Relaxed structures from a DFT study of CCCHO adsorbed on Mo(111)

They can include metastable forms and reference structures, such as a clean host or a free molecule. Learned potentials proposed many of the starting structures, and made any amorphous part.

A slab (C3HMo84O), relaxed in rev-vdW-DF2 with the first 42 atoms held:
89
Lattice="11.7814 0 0 -5.8907 10.203 0 0 0 25" pbc="T T F"
Mo 9.257 0.486 6
Mo 1.683 1.943 6
Mo 5.891 3.401 6
Mo -1.683 4.859 6
Mo 2.525 6.316 6
Mo 6.732 7.774 6
Mo -0.841 9.231 6
Mo 6.732 0.972 6.909
Mo -0.841 2.429 6.909
Mo 3.366 3.887 6.909
Mo 7.574 5.344 6.909
Mo 0 6.802 6.909
Mo 4.208 8.26 6.909
Mo -3.366 9.717 6.909
Mo 0 0 7.818
Mo 4.208 1.458 7.818
Mo 8.415 2.915 7.818
Mo 0.842 4.373 7.818
Mo 5.049 5.83 7.818
Mo -2.525 7.288 7.818
Mo 1.683 8.745 7.818
Mo 9.257 0.486 8.727
Mo 1.683 1.943 8.727
Mo 5.891 3.401 8.727
Mo -1.683 4.859 8.727
Mo 2.525 6.316 8.727
Mo 6.732 7.774 8.727
Mo -0.841 9.231 8.727
Mo 6.732 0.972 9.636
Mo -0.841 2.429 9.636
Mo 3.366 3.887 9.636
Mo 7.574 5.344 9.636
Mo 0 6.802 9.636
Mo 4.208 8.26 9.636
Mo -3.366 9.717 9.636
Mo 0 0 10.545
Mo 4.208 1.458 10.545
Mo 8.415 2.915 10.545
Mo 0.842 4.373 10.545
Mo 5.049 5.83 10.545
Mo -2.525 7.288 10.545
Mo 1.683 8.745 10.545
Mo 1.682 1.945 11.444
Mo 9.257 0.487 11.469
Mo 5.883 3.405 11.457
Mo -1.678 4.858 11.466
Mo 2.526 6.307 11.472
Mo 6.732 7.787 11.467
Mo -0.842 9.222 11.463
Mo 6.739 0.964 12.393
Mo -0.843 2.425 12.383
Mo 3.376 3.888 12.388
Mo 7.567 5.348 12.385
Mo 0.003 6.792 12.405
Mo 4.21 8.252 12.398
Mo -3.36 9.725 12.405
Mo 0.002 0.01 13.308
Mo 4.215 1.452 13.266
Mo 8.381 2.919 13.279
Mo 0.861 4.346 13.326
Mo 5.043 5.831 13.302
Mo -2.532 7.299 13.301
Mo 1.679 8.725 13.303
Mo 1.741 1.95 14.215
Mo -1.69 4.89 14.242
Mo 9.252 0.442 14.252
Mo 5.858 3.37 14.262
Mo 2.515 6.294 14.27
Mo 6.724 7.797 14.273
Mo -0.826 9.23 14.261
Mo 6.759 0.953 15.015
Mo -1.013 2.457 15.016
Mo 7.567 5.349 14.998
Mo 0.001 6.769 15.038
Mo 4.196 8.253 15.036
Mo 3.433 3.977 15.126
Mo -3.336 9.668 15.106
Mo 0.077 0.024 15.806
Mo 4.176 1.455 15.778
Mo 8.346 2.953 15.762
Mo 0.855 4.227 15.845
Mo 5.119 5.904 15.778
Mo -2.528 7.265 15.766
Mo 1.673 8.726 15.756
C 0.689 2.061 16.128
C 1.914 1.384 16.499
O 2.529 3.663 17.038
C 2.832 2.276 17.259
H 3.079 2.068 18.311

A slab (C3HMo84O), relaxed in rev-vdW-DF2 with the first 42 atoms held:
89
Lattice="11.7814 0 0 -5.8907 10.203 0 0 0 25" pbc="T T F"
Mo 9.257 0.486 6
Mo 1.683 1.943 6
Mo 5.891 3.401 6
Mo -1.683 4.859 6
Mo 2.525 6.316 6
Mo 6.732 7.774 6
Mo -0.841 9.231 6
Mo 6.732 0.972 6.909
Mo -0.841 2.429 6.909
Mo 3.366 3.887 6.909
Mo 7.574 5.344 6.909
Mo 0 6.802 6.909
Mo 4.208 8.26 6.909
Mo -3.366 9.717 6.909
Mo 0 0 7.818
Mo 4.208 1.458 7.818
Mo 8.415 2.915 7.818
Mo 0.842 4.373 7.818
Mo 5.049 5.83 7.818
Mo -2.525 7.288 7.818
Mo 1.683 8.745 7.818
Mo 9.257 0.486 8.727
Mo 1.683 1.943 8.727
Mo 5.891 3.401 8.727
Mo -1.683 4.859 8.727
Mo 2.525 6.316 8.727
Mo 6.732 7.774 8.727
Mo -0.841 9.231 8.727
Mo 6.732 0.972 9.636
Mo -0.841 2.429 9.636
Mo 3.366 3.887 9.636
Mo 7.574 5.344 9.636
Mo 0 6.802 9.636
Mo 4.208 8.26 9.636
Mo -3.366 9.717 9.636
Mo 0 0 10.545
Mo 4.208 1.458 10.545
Mo 8.415 2.915 10.545
Mo 0.842 4.373 10.545
Mo 5.049 5.83 10.545
Mo -2.525 7.288 10.545
Mo 1.683 8.745 10.545
Mo 9.263 0.486 11.471
Mo 1.679 1.945 11.459
Mo 5.901 3.404 11.471
Mo -1.685 4.854 11.466
Mo 2.537 6.314 11.457
Mo 6.725 7.778 11.479
Mo -0.853 9.233 11.455
Mo 6.733 0.959 12.396
Mo -0.84 2.42 12.394
Mo 3.368 3.889 12.387
Mo 7.564 5.346 12.41
Mo -0.01 6.794 12.384
Mo 4.212 8.252 12.406
Mo -3.371 9.713 12.393
Mo 1.668 8.724 13.233
Mo 4.208 1.465 13.279
Mo 8.429 2.891 13.314
Mo 0.838 4.387 13.282
Mo 5.04 5.847 13.306
Mo -2.538 7.281 13.297
Mo 5.877 10.2 13.294
Mo 1.7 1.949 14.246
Mo 2.489 6.34 14.248
Mo -0.843 9.215 14.238
Mo 9.22 0.431 14.252
Mo 5.899 3.422 14.282
Mo -1.73 4.858 14.266
Mo 6.709 7.807 14.319
Mo 6.669 0.943 15.006
Mo 3.364 3.894 15.004
Mo 7.554 5.35 15.04
Mo -0.026 6.808 15.02
Mo -3.329 9.716 15.016
Mo -0.769 2.511 15.051
Mo 4.145 8.195 15.131
Mo 4.198 1.478 15.745
Mo -2.547 7.288 15.75
Mo 0.025 0.062 15.785
Mo 8.444 2.798 15.784
Mo 0.868 4.404 15.754
Mo 5.035 5.792 15.766
Mo 1.541 8.725 15.868
C 9.817 1.156 16.277
C 4.085 10.042 16.756
C 3.337 9.029 17.413
O 2.017 9.159 17.729
H 3.878 8.243 17.958

A slab (C3HMo84O), relaxed in rev-vdW-DF2 with the first 42 atoms held:
89
Lattice="11.7814 0 0 -5.8907 10.203 0 0 0 25" pbc="T T F"
Mo 9.257 0.486 6
Mo 1.683 1.943 6
Mo 5.891 3.401 6
Mo -1.683 4.859 6
Mo 2.525 6.316 6
Mo 6.732 7.774 6
Mo -0.841 9.231 6
Mo 6.732 0.972 6.909
Mo -0.841 2.429 6.909
Mo 3.366 3.887 6.909
Mo 7.574 5.344 6.909
Mo 0 6.802 6.909
Mo 4.208 8.26 6.909
Mo -3.366 9.717 6.909
Mo 0 0 7.818
Mo 4.208 1.458 7.818
Mo 8.415 2.915 7.818
Mo 0.842 4.373 7.818
Mo 5.049 5.83 7.818
Mo -2.525 7.288 7.818
Mo 1.683 8.745 7.818
Mo 9.257 0.486 8.727
Mo 1.683 1.943 8.727
Mo 5.891 3.401 8.727
Mo -1.683 4.859 8.727
Mo 2.525 6.316 8.727
Mo 6.732 7.774 8.727
Mo -0.841 9.231 8.727
Mo 6.732 0.972 9.636
Mo -0.841 2.429 9.636
Mo 3.366 3.887 9.636
Mo 7.574 5.344 9.636
Mo 0 6.802 9.636
Mo 4.208 8.26 9.636
Mo -3.366 9.717 9.636
Mo 0 0 10.545
Mo 4.208 1.458 10.545
Mo 8.415 2.915 10.545
Mo 0.842 4.373 10.545
Mo 5.049 5.83 10.545
Mo -2.525 7.288 10.545
Mo 1.683 8.745 10.545
Mo 9.256 0.492 11.466
Mo 1.69 1.949 11.472
Mo 5.886 3.398 11.46
Mo -1.693 4.852 11.47
Mo 2.523 6.305 11.46
Mo 6.739 7.774 11.459
Mo -0.844 9.235 11.465
Mo 6.73 0.971 12.385
Mo -0.838 2.429 12.404
Mo 3.355 3.882 12.402
Mo 7.567 5.343 12.407
Mo -0.007 6.79 12.386
Mo 4.206 8.261 12.383
Mo -3.372 9.724 12.398
Mo 0.004 0.009 13.295
Mo 4.215 1.472 13.315
Mo 8.396 2.909 13.313
Mo 0.844 4.362 13.309
Mo 5.035 5.835 13.259
Mo -2.537 7.282 13.292
Mo 1.686 8.722 13.272
Mo 5.853 3.448 14.239
Mo 2.523 6.308 14.247
Mo 6.72 7.799 14.24
Mo -0.882 9.223 14.245
Mo 9.273 0.499 14.254
Mo 1.706 1.944 14.3
Mo -1.707 4.837 14.277
Mo 6.79 0.824 15.022
Mo -0.837 2.426 15.039
Mo -0.018 6.798 15
Mo 4.203 8.277 15.003
Mo -3.377 9.714 15.035
Mo 3.304 3.921 15.143
Mo 7.595 5.405 15.077
Mo 0.009 0.006 15.751
Mo 4.27 1.46 15.787
Mo 8.326 2.955 15.819
Mo 0.762 4.388 15.776
Mo 5.027 5.898 15.785
Mo -2.508 7.292 15.762
Mo 1.679 8.677 15.755
C 6.173 2.441 16.19
C 6.471 3.771 16.613
O 4.185 4.396 17.107
C 5.546 4.568 17.381
H 5.781 4.993 18.362

A slab (C3HMo84O), relaxed in rev-vdW-DF2 with the first 42 atoms held:
89
Lattice="11.7814 0 0 -5.8907 10.203 0 0 0 25" pbc="T T F"
Mo 9.257 0.486 6
Mo 1.683 1.943 6
Mo 5.891 3.401 6
Mo -1.683 4.859 6
Mo 2.525 6.316 6
Mo 6.732 7.774 6
Mo -0.841 9.231 6
Mo 6.732 0.972 6.909
Mo -0.841 2.429 6.909
Mo 3.366 3.887 6.909
Mo 7.574 5.344 6.909
Mo 0 6.802 6.909
Mo 4.208 8.26 6.909
Mo -3.366 9.717 6.909
Mo 0 0 7.818
Mo 4.208 1.458 7.818
Mo 8.415 2.915 7.818
Mo 0.842 4.373 7.818
Mo 5.049 5.83 7.818
Mo -2.525 7.288 7.818
Mo 1.683 8.745 7.818
Mo 9.257 0.486 8.727
Mo 1.683 1.943 8.727
Mo 5.891 3.401 8.727
Mo -1.683 4.859 8.727
Mo 2.525 6.316 8.727
Mo 6.732 7.774 8.727
Mo -0.841 9.231 8.727
Mo 6.732 0.972 9.636
Mo -0.841 2.429 9.636
Mo 3.366 3.887 9.636
Mo 7.574 5.344 9.636
Mo 0 6.802 9.636
Mo 4.208 8.26 9.636
Mo -3.366 9.717 9.636
Mo 0 0 10.545
Mo 4.208 1.458 10.545
Mo 8.415 2.915 10.545
Mo 0.842 4.373 10.545
Mo 5.049 5.83 10.545
Mo -2.525 7.288 10.545
Mo 1.683 8.745 10.545
Mo 9.267 0.48 11.459
Mo 1.679 1.951 11.473
Mo 5.877 3.404 11.461
Mo -1.681 4.861 11.459
Mo 2.523 6.309 11.465
Mo 6.743 7.768 11.47
Mo -0.84 9.229 11.467
Mo 6.728 0.966 12.382
Mo -0.844 2.419 12.395
Mo 3.369 3.879 12.407
Mo 7.567 5.332 12.4
Mo -0.001 6.804 12.396
Mo 4.212 8.251 12.394
Mo -3.37 9.714 12.403
Mo 8.395 2.903 13.236
Mo 0 0.001 13.294
Mo 4.199 1.455 13.297
Mo 0.817 4.378 13.309
Mo 5.056 5.822 13.298
Mo -2.521 7.277 13.3
Mo 1.695 8.754 13.28
Mo -1.711 4.806 14.213
Mo 9.235 0.504 14.261
Mo 1.692 1.957 14.289
Mo 5.913 3.386 14.268
Mo 2.544 6.283 14.264
Mo 6.744 7.769 14.279
Mo -0.869 9.248 14.274
Mo 6.731 0.956 15.019
Mo -0.863 2.357 15.034
Mo 3.364 3.869 15.04
Mo 0.078 6.91 15.043
Mo 4.213 8.248 15.005
Mo -3.38 9.719 15.037
Mo 7.519 5.326 15.085
Mo 4.203 1.454 15.751
Mo 0.738 4.389 15.772
Mo 5.035 5.838 15.763
Mo -2.527 7.217 15.785
Mo 1.731 8.774 15.761
Mo 5.891 10.185 15.755
Mo 8.354 2.84 15.887
C -1.1 5.577 16.177
C -2.404 5.072 16.567
C 9.324 4.081 17.602
O 8.235 3.364 17.834
H -1.571 3.886 18.228
